Relaxed structures: Fm-3m Co2MnSn(100) on Fm-3m CaS(100)

1 cell of Co2MnSn(100) on 1 of CaS(100), with [01-1] along [011]; the film is strained by −4.2% and −4.2% in the plane and +4.7% along its normal. The learned potential PET-MAD placed the film on the substrate, for up to three pairs of terminations. DFT then relaxed up to 6 Å on each side of the interface, with the rest of the substrate held and the rest of the film rigid, and the same atoms of each slab alone.

The interface (7 Ca, 8 Co, 4 Mn, 7 S and 4 Sn atoms), relaxed in r2SCAN+rVV10:
30
Lattice="4.0193 0 0 0 4.0193 0 0 0 43.2" pbc="T T F"
S 2.013 2.008 6.547
Ca 0.003 4.017 6.628
Ca 2.012 2.009 9.386
S 0.001 4.019 9.421
Ca 0 0 12.244
S 2.01 2.01 12.244
S 0 0 15.086
Ca 2.01 2.01 15.086
Ca 0 0 17.928
S 2.01 2.01 17.928
S 0.006 0.004 20.755
Ca 2.016 2.014 20.787
Ca 0.018 0.014 23.549
S 2.02 2.016 23.702
Co 2.88 1.083 25.953
Co 1.085 2.878 25.953
Sn 3.051 3.048 27.644
Mn 0.997 0.994 27.723
Co 3.012 1.016 29.232
Co 1.019 3.009 29.232
Sn 1.005 1.002 30.808
Mn 3.018 3.015 30.796
Co 3.018 1.005 32.363
Co 1.009 3.015 32.363
Mn 1.009 1.005 33.916
Sn 3.018 3.015 33.916
Co 3.018 1.005 35.468
Co 1.009 3.015 35.468
Sn 1.009 1.005 37.022
Mn 3.018 3.015 37.022

The strained slab of Fm-3m Co2MnSn(100) alone (8 Co, 4 Mn and 4 Sn atoms), relaxed in r2SCAN+rVV10:
16
Lattice="4.0193 0 0 0 4.0193 0 0 0 24" pbc="T T F"
Co 3.262 1.291 6.403
Co 1.251 3.301 6.403
Mn 1.251 1.291 8.126
Sn 3.261 3.3 8.074
Co 3.261 1.291 9.659
Co 1.251 3.301 9.659
Sn 1.251 1.291 11.223
Mn 3.261 3.3 11.221
Co 3.261 1.291 12.777
Co 1.251 3.3 12.777
Mn 1.251 1.291 14.329
Sn 3.261 3.3 14.329
Co 3.261 1.291 15.882
Co 1.251 3.3 15.882
Sn 1.251 1.291 17.435
Mn 3.261 3.3 17.435

The interface (7 Ca, 8 Co, 4 Mn, 7 S and 4 Sn atoms), relaxed in r2SCAN+rVV10:
30
Lattice="4.0193 0 0 0 4.0193 0 0 0 44.8" pbc="T T F"
S 2.013 2.008 7.032
Ca 0.003 4.017 7.113
Ca 2.012 2.009 9.872
S 0.001 4.019 9.906
Ca 0 0 12.729
S 2.01 2.01 12.729
S 0 0 15.571
Ca 2.01 2.01 15.571
Ca 0 0 18.413
S 2.01 2.01 18.413
S 0.003 0.004 21.201
Ca 2.013 2.014 21.239
Ca 0.005 0.007 23.955
S 2.016 2.018 24.092
Mn 2.028 2.03 26.809
Sn 0.019 0.021 26.994
Co 2.029 0.021 28.492
Co 0.019 2.03 28.492
Mn 0.019 0.021 30.07
Sn 2.029 2.031 30.078
Co 2.029 0.021 31.634
Co 0.02 2.031 31.634
Sn 0.02 0.021 33.196
Mn 2.029 2.031 33.196
Co 2.029 0.021 34.749
Co 0.02 2.031 34.749
Mn 0.02 0.021 36.302
Sn 2.029 2.031 36.302
Co 2.029 0.021 37.855
Co 0.02 2.031 37.855

The strained slab of Fm-3m Co2MnSn(100) alone (8 Co, 4 Mn and 4 Sn atoms), relaxed in r2SCAN+rVV10:
16
Lattice="4.0193 0 0 0 4.0193 0 0 0 24" pbc="T T F"
Sn 0.021 0.024 6.423
Mn 2.031 2.034 6.624
Co 2.03 0.024 8.079
Co 0.021 2.034 8.079
Mn 0.021 0.023 9.65
Sn 2.031 2.033 9.676
Co 2.03 0.023 11.225
Co 0.021 2.032 11.225
Sn 0.021 0.022 12.777
Mn 2.03 2.032 12.777
Co 2.03 0.022 14.329
Co 0.021 2.032 14.329
Mn 0.021 0.022 15.882
Sn 2.03 2.032 15.882
Co 2.03 0.022 17.435
Co 0.021 2.032 17.435
